Relaxed structures from a DFT study of benzene adsorbed on TiN(111), with a full layer of NH in the places of the next N

They can include metastable forms and reference structures, such as a clean host or a free molecule. Learned potentials proposed many of the starting structures, and made any amorphous part.

A slab (C6H18N48O12Ti48), relaxed in r2SCAN+rVV10 with the first 48 atoms held:
132
Lattice="10.3475 0 0 -5.1737 8.9612 0 0 0 31" pbc="T T F"
O 1.725 0 5
O 6.898 0 5
O -0.862 1.494 5
O 4.311 1.494 5
O 1.725 2.987 5
O 6.898 2.987 5
O -0.862 4.481 5
O 4.311 4.481 5
O -3.449 5.974 5
O 1.725 5.974 5
O -0.862 7.468 5
O 4.311 7.468 5
Ti 3.449 0 5.95
Ti 8.623 0 5.95
Ti 0.862 1.494 5.95
Ti 6.036 1.494 5.95
Ti -1.725 2.987 5.95
Ti 3.449 2.987 5.95
Ti 0.862 4.481 5.95
Ti 6.036 4.481 5.95
Ti -1.725 5.974 5.95
Ti 3.449 5.974 5.95
Ti -4.311 7.468 5.95
Ti 0.862 7.468 5.95
N 0 0 7.17
N 5.174 0 7.17
N 2.587 1.494 7.17
N 7.761 1.494 7.17
N 0 2.987 7.17
N 5.174 2.987 7.17
N -2.587 4.481 7.17
N 2.587 4.481 7.17
N 0 5.974 7.17
N 5.174 5.974 7.17
N -2.587 7.468 7.17
N 2.587 7.468 7.17
Ti 1.725 0 8.389
Ti 6.898 0 8.389
Ti -0.862 1.494 8.389
Ti 4.311 1.494 8.389
Ti 1.725 2.987 8.389
Ti 6.898 2.987 8.389
Ti -0.862 4.481 8.389
Ti 4.311 4.481 8.389
Ti -3.449 5.974 8.389
Ti 1.725 5.974 8.389
Ti -0.862 7.468 8.389
Ti 4.311 7.468 8.389
N 3.449 0 9.611
N 8.622 0 9.61
N 0.863 1.494 9.61
N 6.035 1.494 9.611
N -1.725 2.987 9.611
N 3.45 2.988 9.611
N 0.863 4.482 9.611
N 6.036 4.48 9.611
N -1.724 5.974 9.611
N 3.449 5.974 9.611
N -4.311 7.467 9.61
N 0.862 7.468 9.611
Ti 0 0.001 10.83
Ti 5.173 0.001 10.837
Ti 2.588 1.496 10.834
Ti 7.76 1.495 10.834
Ti 0.001 2.989 10.834
Ti 5.174 2.988 10.838
Ti -2.586 4.48 10.837
Ti 2.588 4.483 10.837
Ti 0 5.975 10.838
Ti 5.175 5.974 10.834
Ti -2.586 7.468 10.834
Ti 2.586 7.468 10.834
N 1.726 0.001 12.047
N -0.863 1.495 12.047
N 4.311 7.467 12.047
N 6.897 0 12.051
N 4.312 1.494 12.054
N 1.725 2.989 12.051
N 6.898 2.988 12.054
N -0.862 4.481 12.054
N 4.311 4.481 12.054
N -3.449 5.974 12.051
N 1.725 5.974 12.054
N -0.862 7.468 12.054
Ti 3.452 0.004 13.286
Ti 8.627 0.004 13.278
Ti 0.863 1.496 13.277
Ti 6.04 1.498 13.287
Ti -1.723 2.992 13.286
Ti 3.451 2.989 13.288
Ti 0.863 4.483 13.287
Ti 6.037 4.486 13.287
Ti -1.723 5.98 13.288
Ti 3.451 5.977 13.286
Ti -4.311 7.474 13.278
Ti 0.866 7.471 13.287
N 0 0.001 14.339
N 5.176 0.001 14.359
N 2.585 1.493 14.355
N 7.763 1.493 14.355
N 0 2.985 14.355
N 5.174 2.988 14.359
N -2.587 4.483 14.359
N 2.587 4.481 14.359
N 0 5.975 14.359
N 5.174 5.978 14.355
N -2.589 7.47 14.356
N 2.59 7.47 14.355
H 2.543 1.47 15.369
H 7.787 1.46 15.369
H 0 2.938 15.369
H 5.169 2.979 15.373
H 2.582 4.474 15.373
H 7.756 4.469 15.373
H -0.005 5.966 15.373
H 5.174 6.004 15.37
H -2.63 7.475 15.369
H 2.612 7.483 15.37
H -0.009 8.952 15.373
H 5.168 8.953 15.353
C 1.377 0.009 17.684
H 2.461 0.016 17.68
C 0.674 1.209 17.683
C 9.63 1.2 17.678
H 9.082 2.136 17.67
H 1.21 2.152 17.678
H -3.936 6.825 17.674
H 3.936 6.809 17.665
C 4.472 7.752 17.676
C 5.863 7.761 17.681
H 2.684 8.945 17.663
C 3.769 8.952 17.675

A slab (C6H18N48O12Ti48), relaxed in r2SCAN+rVV10 with the first 48 atoms held:
132
Lattice="10.3475 0 0 -5.1737 8.9612 0 0 0 31" pbc="T T F"
O 1.725 0 5
O 6.898 0 5
O -0.862 1.494 5
O 4.311 1.494 5
O 1.725 2.987 5
O 6.898 2.987 5
O -0.862 4.481 5
O 4.311 4.481 5
O -3.449 5.974 5
O 1.725 5.974 5
O -0.862 7.468 5
O 4.311 7.468 5
Ti 3.449 0 5.95
Ti 8.623 0 5.95
Ti 0.862 1.494 5.95
Ti 6.036 1.494 5.95
Ti -1.725 2.987 5.95
Ti 3.449 2.987 5.95
Ti 0.862 4.481 5.95
Ti 6.036 4.481 5.95
Ti -1.725 5.974 5.95
Ti 3.449 5.974 5.95
Ti -4.311 7.468 5.95
Ti 0.862 7.468 5.95
N 0 0 7.17
N 5.174 0 7.17
N 2.587 1.494 7.17
N 7.761 1.494 7.17
N 0 2.987 7.17
N 5.174 2.987 7.17
N -2.587 4.481 7.17
N 2.587 4.481 7.17
N 0 5.974 7.17
N 5.174 5.974 7.17
N -2.587 7.468 7.17
N 2.587 7.468 7.17
Ti 1.725 0 8.389
Ti 6.898 0 8.389
Ti -0.862 1.494 8.389
Ti 4.311 1.494 8.389
Ti 1.725 2.987 8.389
Ti 6.898 2.987 8.389
Ti -0.862 4.481 8.389
Ti 4.311 4.481 8.389
Ti -3.449 5.974 8.389
Ti 1.725 5.974 8.389
Ti -0.862 7.468 8.389
Ti 4.311 7.468 8.389
N 3.45 0 9.611
N 8.623 0 9.611
N 0.863 1.493 9.611
N 6.036 1.494 9.611
N -1.725 2.987 9.61
N 3.449 2.987 9.611
N 0.863 4.481 9.61
N 6.035 4.481 9.611
N -1.725 5.974 9.61
N 3.449 5.975 9.611
N -4.312 7.467 9.611
N 0.863 7.469 9.61
Ti 0.001 0 10.837
Ti 5.175 0.002 10.836
Ti 2.588 1.493 10.837
Ti 7.761 1.495 10.835
Ti 0.001 2.986 10.832
Ti 5.173 2.988 10.837
Ti 2.586 4.481 10.835
Ti 7.759 4.481 10.832
Ti 0.001 5.976 10.832
Ti 5.173 5.975 10.836
Ti -2.586 7.468 10.835
Ti 2.588 7.47 10.836
N -0.862 4.481 12.044
N 1.724 0 12.053
N 6.898 0 12.053
N -0.862 1.493 12.051
N 4.311 1.494 12.054
N 1.725 2.986 12.051
N 6.897 2.987 12.051
N 4.311 4.481 12.053
N 1.725 5.975 12.051
N 6.897 5.974 12.05
N -0.862 7.469 12.05
N 4.311 7.468 12.054
Ti 3.45 0.004 13.287
Ti 8.623 0.003 13.287
Ti 0.862 1.501 13.288
Ti 6.038 1.496 13.286
Ti -1.723 2.991 13.278
Ti 3.452 2.991 13.286
Ti 0.864 4.485 13.279
Ti 6.042 4.484 13.288
Ti -1.723 5.978 13.277
Ti 3.452 5.977 13.286
Ti -4.309 7.473 13.286
Ti 0.862 7.467 13.287
N -0.001 2.991 14.348
N -2.584 4.482 14.347
N -0.002 5.972 14.347
N -0.001 0.002 14.359
N 2.586 1.496 14.359
N 7.761 1.495 14.356
N 5.176 2.988 14.358
N 2.586 4.481 14.356
N 5.176 5.975 14.358
N -2.587 7.467 14.356
N 2.586 7.467 14.358
N -0.001 8.96 14.358
H 2.577 1.485 15.373
H 7.767 1.507 15.371
H -0.03 3.023 15.362
H 5.17 2.982 15.373
H -2.546 4.476 15.36
H 2.553 4.473 15.37
H -0.033 5.927 15.36
H 5.171 5.961 15.373
H -2.577 7.426 15.37
H 2.576 7.46 15.373
H -0.002 8.947 15.373
H 5.17 8.953 15.373
H -0.849 2.127 17.76
C -0.879 3.211 17.768
H 7.322 3.306 17.763
H 1.26 3.422 17.757
C -2.102 3.874 17.769
C 0.307 3.939 17.766
C -2.14 5.265 17.769
C 0.269 5.329 17.767
H -3.093 5.781 17.761
H 1.193 5.897 17.758
C -0.954 5.992 17.767
H -0.983 7.076 17.758

A slab (C6H18N48O12Ti48), relaxed in r2SCAN+rVV10 with the first 48 atoms held:
132
Lattice="10.3475 0 0 -5.1737 8.9612 0 0 0 31" pbc="T T F"
O 1.725 0 5
O 6.898 0 5
O -0.862 1.494 5
O 4.311 1.494 5
O 1.725 2.987 5
O 6.898 2.987 5
O -0.862 4.481 5
O 4.311 4.481 5
O -3.449 5.974 5
O 1.725 5.974 5
O -0.862 7.468 5
O 4.311 7.468 5
Ti 3.449 0 5.95
Ti 8.623 0 5.95
Ti 0.862 1.494 5.95
Ti 6.036 1.494 5.95
Ti -1.725 2.987 5.95
Ti 3.449 2.987 5.95
Ti 0.862 4.481 5.95
Ti 6.036 4.481 5.95
Ti -1.725 5.974 5.95
Ti 3.449 5.974 5.95
Ti -4.311 7.468 5.95
Ti 0.862 7.468 5.95
N 0 0 7.17
N 5.174 0 7.17
N 2.587 1.494 7.17
N 7.761 1.494 7.17
N 0 2.987 7.17
N 5.174 2.987 7.17
N -2.587 4.481 7.17
N 2.587 4.481 7.17
N 0 5.974 7.17
N 5.174 5.974 7.17
N -2.587 7.468 7.17
N 2.587 7.468 7.17
Ti 1.725 0 8.389
Ti 6.898 0 8.389
Ti -0.862 1.494 8.389
Ti 4.311 1.494 8.389
Ti 1.725 2.987 8.389
Ti 6.898 2.987 8.389
Ti -0.862 4.481 8.389
Ti 4.311 4.481 8.389
Ti -3.449 5.974 8.389
Ti 1.725 5.974 8.389
Ti -0.862 7.468 8.389
Ti 4.311 7.468 8.389
N 3.45 0.001 9.611
N 8.623 0 9.611
N 0.862 1.494 9.611
N 6.037 1.493 9.611
N -1.724 2.987 9.611
N 3.449 2.987 9.61
N 0.862 4.481 9.611
N 6.036 4.481 9.609
N -1.724 5.975 9.611
N 3.449 5.975 9.61
N -4.311 7.469 9.61
N 0.862 7.468 9.611
Ti 0.001 0.002 10.836
Ti 5.175 0.001 10.837
Ti 2.588 1.495 10.835
Ti 7.762 1.493 10.836
Ti 0 2.988 10.838
Ti 5.175 2.987 10.832
Ti -2.586 4.481 10.834
Ti 2.586 4.481 10.833
Ti 0 5.975 10.837
Ti 5.175 5.977 10.831
Ti -2.585 7.47 10.835
Ti 2.587 7.469 10.836
N 6.9 2.986 12.05
N 4.312 4.481 12.045
N -3.448 5.976 12.048
N 1.725 0 12.053
N 6.899 0.001 12.054
N -0.862 1.494 12.054
N 4.312 1.494 12.052
N 1.725 2.987 12.053
N -0.861 4.481 12.054
N 1.725 5.975 12.052
N -0.862 7.468 12.053
N 4.312 7.469 12.05
Ti 3.451 0.002 13.285
Ti 8.625 0.005 13.287
Ti 0.865 1.496 13.286
Ti 6.037 1.5 13.287
Ti -1.722 2.993 13.287
Ti 3.452 2.99 13.282
Ti 0.868 4.485 13.289
Ti 6.038 4.485 13.274
Ti -1.721 5.977 13.286
Ti 3.453 5.978 13.279
Ti -4.311 7.468 13.285
Ti 0.866 7.472 13.287
N 5.175 2.991 14.348
N 5.175 5.971 14.344
N 0.001 -0.001 14.358
N 5.174 0.001 14.358
N 2.588 1.494 14.357
N 7.761 1.496 14.359
N 0.002 2.988 14.358
N -2.587 4.482 14.354
N 2.591 4.482 14.352
N 0.002 5.975 14.359
N -2.588 7.467 14.358
N 2.589 7.468 14.357
H 2.593 1.494 15.372
H 7.751 1.489 15.374
H -0.004 2.981 15.373
H 5.168 3.03 15.361
H 2.634 4.481 15.366
H 7.708 4.48 15.367
H 5.168 5.936 15.357
H -0.007 5.965 15.373
H 2.6 7.44 15.371
H -2.602 7.456 15.372
H 5.175 8.946 15.373
H -0.005 8.956 15.372
H 2.622 5.745 17.717
H 4.591 7.245 17.736
H 5.219 2.335 17.817
H 2.936 3.29 17.754
C 5.081 3.41 17.802
H 7.188 3.835 17.832
C 3.798 3.947 17.77
C 6.188 4.253 17.81
C 3.622 5.327 17.75
C 6.012 5.633 17.789
C 4.728 6.17 17.762
H -3.473 6.29 17.789

A slab (C6H18N48O12Ti48), relaxed in r2SCAN+rVV10 with the first 48 atoms held:
132
Lattice="10.3475 0 0 -5.1737 8.9612 0 0 0 31" pbc="T T F"
O 1.725 0 5
O 6.898 0 5
O -0.862 1.494 5
O 4.311 1.494 5
O 1.725 2.987 5
O 6.898 2.987 5
O -0.862 4.481 5
O 4.311 4.481 5
O -3.449 5.974 5
O 1.725 5.974 5
O -0.862 7.468 5
O 4.311 7.468 5
Ti 3.449 0 5.95
Ti 8.623 0 5.95
Ti 0.862 1.494 5.95
Ti 6.036 1.494 5.95
Ti -1.725 2.987 5.95
Ti 3.449 2.987 5.95
Ti 0.862 4.481 5.95
Ti 6.036 4.481 5.95
Ti -1.725 5.974 5.95
Ti 3.449 5.974 5.95
Ti -4.311 7.468 5.95
Ti 0.862 7.468 5.95
N 0 0 7.17
N 5.174 0 7.17
N 2.587 1.494 7.17
N 7.761 1.494 7.17
N 0 2.987 7.17
N 5.174 2.987 7.17
N -2.587 4.481 7.17
N 2.587 4.481 7.17
N 0 5.974 7.17
N 5.174 5.974 7.17
N -2.587 7.468 7.17
N 2.587 7.468 7.17
Ti 1.725 0 8.389
Ti 6.898 0 8.389
Ti -0.862 1.494 8.389
Ti 4.311 1.494 8.389
Ti 1.725 2.987 8.389
Ti 6.898 2.987 8.389
Ti -0.862 4.481 8.389
Ti 4.311 4.481 8.389
Ti -3.449 5.974 8.389
Ti 1.725 5.974 8.389
Ti -0.862 7.468 8.389
Ti 4.311 7.468 8.389
N 3.448 0 9.611
N 8.623 0 9.61
N 0.863 1.494 9.61
N 6.035 1.494 9.611
N -1.724 2.988 9.61
N 3.449 2.987 9.611
N 0.863 4.482 9.611
N 6.036 4.48 9.611
N -1.725 5.974 9.611
N 3.449 5.974 9.611
N -4.311 7.467 9.61
N 0.861 7.468 9.611
Ti 0.002 0.001 10.832
Ti 5.172 0.001 10.835
Ti 2.587 1.495 10.836
Ti 7.76 1.495 10.832
Ti 0.001 2.989 10.834
Ti 5.173 2.987 10.837
Ti -2.587 4.481 10.836
Ti 2.587 4.481 10.836
Ti 0 5.975 10.837
Ti 5.174 5.973 10.835
Ti -2.587 7.468 10.837
Ti 2.586 7.467 10.832
N 6.896 0 12.048
N -0.862 1.495 12.046
N 4.311 7.467 12.047
N 1.724 0 12.052
N 4.311 1.494 12.053
N 1.724 2.987 12.053
N 6.898 2.987 12.052
N -0.863 4.481 12.053
N 4.311 4.481 12.053
N -3.45 5.974 12.053
N 1.724 5.974 12.053
N -0.863 7.468 12.053
Ti 3.452 0.003 13.285
Ti 8.624 0.003 13.273
Ti 0.864 1.495 13.284
Ti 6.039 1.498 13.286
Ti -1.724 2.99 13.284
Ti 3.451 2.99 13.284
Ti 0.863 4.483 13.286
Ti 6.037 4.486 13.286
Ti -1.724 5.978 13.285
Ti 3.449 5.978 13.286
Ti -4.311 7.473 13.285
Ti 0.864 7.471 13.286
N 10.343 0.001 14.345
N 7.762 1.492 14.345
N 2.588 7.47 14.348
N 5.176 0.001 14.36
N 2.586 1.494 14.357
N -0.001 2.986 14.357
N 5.174 2.988 14.358
N -2.587 4.481 14.358
N 2.587 4.482 14.358
N 0 5.975 14.358
N 5.172 5.978 14.359
N -2.588 7.469 14.358
H 7.787 1.446 15.358
H 2.578 1.479 15.372
H -0.015 2.95 15.371
H 5.166 2.977 15.373
H 2.577 4.468 15.372
H 7.753 4.463 15.372
H -0.008 5.96 15.372
H 5.159 5.979 15.373
H -2.599 7.459 15.372
H 2.604 7.494 15.361
H 0.006 8.954 15.374
H 5.125 8.953 15.357
H 3.605 6.711 17.699
C 3.685 7.792 17.731
H 1.558 8.103 17.697
C 2.534 8.574 17.729
C -0.136 0.824 17.793
C 7.809 0.999 17.76
H 0.84 1.295 17.809
H 6.911 1.607 17.753
C 9.061 1.605 17.788
H -1.21 2.686 17.803
H 5.833 7.788 17.76
C 4.937 8.397 17.765

A slab (C6H18N48O12Ti48), relaxed in rev-vdW-DF2 with the first 48 atoms held:
132
Lattice="10.362 0 0 -5.181 8.9737 0 0 0 31.0434" pbc="T T F"
O 1.727 0 5.007
O 6.908 0 5.007
O -0.863 1.496 5.007
O 4.317 1.496 5.007
O 1.727 2.991 5.007
O 6.908 2.991 5.007
O -0.863 4.487 5.007
O 4.317 4.487 5.007
O -3.454 5.982 5.007
O 1.727 5.982 5.007
O -0.863 7.479 5.007
O 4.317 7.479 5.007
Ti 3.454 0 5.958
Ti 8.635 0 5.958
Ti 0.863 1.496 5.958
Ti 6.045 1.496 5.958
Ti -1.727 2.991 5.958
Ti 3.454 2.991 5.958
Ti 0.863 4.487 5.958
Ti 6.045 4.487 5.958
Ti -1.727 5.982 5.958
Ti 3.454 5.982 5.958
Ti -4.317 7.479 5.958
Ti 0.863 7.479 5.958
N 0 0 7.18
N 5.181 0 7.18
N 2.591 1.496 7.18
N 7.772 1.496 7.18
N 0 2.991 7.18
N 5.181 2.991 7.18
N -2.591 4.487 7.18
N 2.591 4.487 7.18
N 0 5.982 7.18
N 5.181 5.982 7.18
N -2.591 7.479 7.18
N 2.591 7.479 7.18
Ti 1.727 0 8.401
Ti 6.908 0 8.401
Ti -0.863 1.496 8.401
Ti 4.317 1.496 8.401
Ti 1.727 2.991 8.401
Ti 6.908 2.991 8.401
Ti -0.863 4.487 8.401
Ti 4.317 4.487 8.401
Ti -3.454 5.982 8.401
Ti 1.727 5.982 8.401
Ti -0.863 7.479 8.401
Ti 4.317 7.479 8.401
N 3.454 0.001 9.624
N 8.635 0.001 9.623
N 0.864 1.497 9.623
N 6.044 1.496 9.624
N -1.727 2.992 9.623
N 3.454 2.992 9.624
N 0.864 4.488 9.624
N 6.045 4.487 9.624
N -1.727 5.983 9.624
N 3.454 5.983 9.624
N -4.317 7.478 9.623
N 0.863 7.479 9.624
Ti 0.001 0.001 10.847
Ti 7.771 1.498 10.849
Ti 0.001 2.995 10.85
Ti 2.59 7.479 10.85
Ti 5.18 0.002 10.852
Ti 2.592 1.498 10.851
Ti 5.181 2.993 10.853
Ti -2.59 4.488 10.852
Ti 2.592 4.489 10.852
Ti 0.001 5.984 10.853
Ti 5.182 5.983 10.851
Ti -2.589 7.479 10.851
N 1.728 0 12.065
N 6.907 0.001 12.067
N -0.864 1.497 12.062
N 4.318 1.496 12.069
N 1.728 2.993 12.067
N 6.908 2.992 12.069
N -0.863 4.488 12.069
N 4.317 4.488 12.069
N -3.454 5.983 12.068
N 1.727 5.983 12.069
N -0.863 7.479 12.069
N 4.317 7.478 12.064
Ti 3.455 0.003 13.301
Ti 8.638 0.003 13.292
Ti 0.864 1.497 13.293
Ti 6.048 1.5 13.303
Ti -1.726 2.995 13.299
Ti 3.455 2.993 13.301
Ti 0.863 4.489 13.303
Ti 6.045 4.491 13.301
Ti -1.726 5.987 13.301
Ti 3.455 5.986 13.301
Ti -4.317 7.483 13.297
Ti 0.866 7.481 13.302
N -0.003 0.003 14.369
N 5.183 0.001 14.385
N 2.588 1.496 14.381
N 7.773 1.496 14.377
N 0 2.99 14.378
N 5.181 2.993 14.385
N -2.591 4.488 14.384
N 2.59 4.487 14.385
N 0 5.984 14.384
N 5.18 5.986 14.383
N -2.593 7.481 14.384
N 2.592 7.48 14.379
H 2.558 1.485 15.404
H 7.809 1.463 15.399
H -0.007 2.939 15.4
H 5.177 2.985 15.408
H 2.589 4.483 15.409
H 7.77 4.476 15.408
H -0.004 5.976 15.408
H 5.177 5.991 15.407
H -2.608 7.475 15.408
H 2.609 7.499 15.402
H -0.007 8.966 15.409
H 5.176 8.966 15.392
C 0.981 0.419 17.816
H 2.073 0.379 17.808
C 8.552 0.518 17.82
H 7.461 0.556 17.818
C 0.327 1.652 17.815
C 9.293 1.701 17.815
H 0.907 2.578 17.809
H 8.781 2.666 17.807
H 5.934 7.244 17.811
H 3.448 7.332 17.82
C 5.422 8.209 17.819
C 4.026 8.258 17.821

A slab (C6H18N48O12Ti48), relaxed in vdW-DF2 with the first 48 atoms held:
132
Lattice="10.6041 0 0 -5.3021 9.1834 0 0 0 31.7688" pbc="T T F"
O 1.768 0 5.124
O 7.069 0 5.124
O -0.883 1.531 5.124
O 4.418 1.531 5.124
O 1.768 3.061 5.124
O 7.069 3.061 5.124
O -0.883 4.592 5.124
O 4.418 4.592 5.124
O -3.535 6.122 5.124
O 1.768 6.122 5.124
O -0.883 7.653 5.124
O 4.418 7.653 5.124
Ti 3.534 0 6.098
Ti 8.837 0 6.098
Ti 0.883 1.531 6.098
Ti 6.186 1.531 6.098
Ti -1.768 3.061 6.098
Ti 3.534 3.061 6.098
Ti 0.883 4.592 6.098
Ti 6.186 4.592 6.098
Ti -1.768 6.122 6.098
Ti 3.534 6.122 6.098
Ti -4.418 7.653 6.098
Ti 0.883 7.653 6.098
N 0 0 7.348
N 5.302 0 7.348
N 2.651 1.531 7.348
N 7.953 1.531 7.348
N 0 3.061 7.348
N 5.302 3.061 7.348
N -2.651 4.592 7.348
N 2.651 4.592 7.348
N 0 6.122 7.348
N 5.302 6.122 7.348
N -2.651 7.653 7.348
N 2.651 7.653 7.348
Ti 1.768 0 8.597
Ti 7.069 0 8.597
Ti -0.883 1.531 8.597
Ti 4.418 1.531 8.597
Ti 1.768 3.061 8.597
Ti 7.069 3.061 8.597
Ti -0.883 4.592 8.597
Ti 4.418 4.592 8.597
Ti -3.535 6.122 8.597
Ti 1.768 6.122 8.597
Ti -0.883 7.653 8.597
Ti 4.418 7.653 8.597
N 3.534 0.001 9.847
N 8.835 0.001 9.847
N 0.883 1.532 9.847
N 6.184 1.532 9.848
N -1.768 3.062 9.848
N 3.534 3.063 9.848
N 0.883 4.593 9.848
N 6.185 4.592 9.848
N -1.768 6.122 9.848
N 3.533 6.123 9.848
N -4.419 7.653 9.847
N 0.882 7.653 9.848
Ti 5.301 0.002 11.104
Ti 10.601 0.003 11.1
Ti 2.65 1.534 11.102
Ti 7.951 1.533 11.104
Ti -0.001 3.064 11.103
Ti 5.301 3.063 11.105
Ti -2.652 4.593 11.104
Ti 2.649 4.594 11.105
Ti -0.001 6.124 11.104
Ti 5.3 6.123 11.102
Ti -2.651 7.654 11.101
Ti 2.648 7.655 11.103
N 1.765 0.001 12.341
N 7.066 0.001 12.347
N 4.416 1.532 12.348
N 9.717 1.532 12.345
N 1.765 3.063 12.347
N 7.066 3.062 12.348
N -0.886 4.593 12.348
N 4.415 4.592 12.348
N 1.764 6.123 12.348
N 7.067 6.122 12.345
N -0.886 7.654 12.347
N 4.415 7.654 12.344
Ti 3.532 0.004 13.614
Ti 8.837 0.004 13.614
Ti 0.881 1.535 13.612
Ti 6.184 1.534 13.616
Ti -1.769 3.066 13.617
Ti 3.532 3.064 13.619
Ti 0.881 4.596 13.616
Ti 6.184 4.596 13.617
Ti -1.77 6.128 13.617
Ti 3.533 6.126 13.617
Ti -4.42 7.658 13.607
Ti 0.881 7.657 13.616
N 5.297 0.001 14.698
N 10.602 0 14.683
N 2.646 1.53 14.694
N 7.951 1.531 14.697
N -0.003 3.062 14.697
N 5.299 3.062 14.698
N 2.647 4.593 14.698
N 7.949 4.595 14.699
N -0.005 6.125 14.698
N 5.299 6.125 14.692
N -2.658 7.655 14.688
N 2.649 7.655 14.697
H 2.625 1.505 15.713
H 7.945 1.526 15.717
H -0.002 3.05 15.716
H 5.294 3.06 15.718
H 2.641 4.591 15.718
H 7.945 4.593 15.718
H -0.012 6.122 15.718
H 5.305 6.147 15.711
H -2.685 7.663 15.707
H 2.643 7.655 15.716
H -0.021 9.18 15.718
H 5.306 9.174 15.701
H 4.03 8.591 18.221
C 0.502 0.636 18.272
C 1.902 0.648 18.302
H -0.048 1.57 18.255
H 2.435 1.591 18.316
H -2.83 6.471 18.299
H 5.29 6.45 18.251
C -3.38 7.405 18.295
C 5.824 7.393 18.266
C -2.69 8.624 18.313
H -1.606 8.633 18.331
C 5.114 8.6 18.253
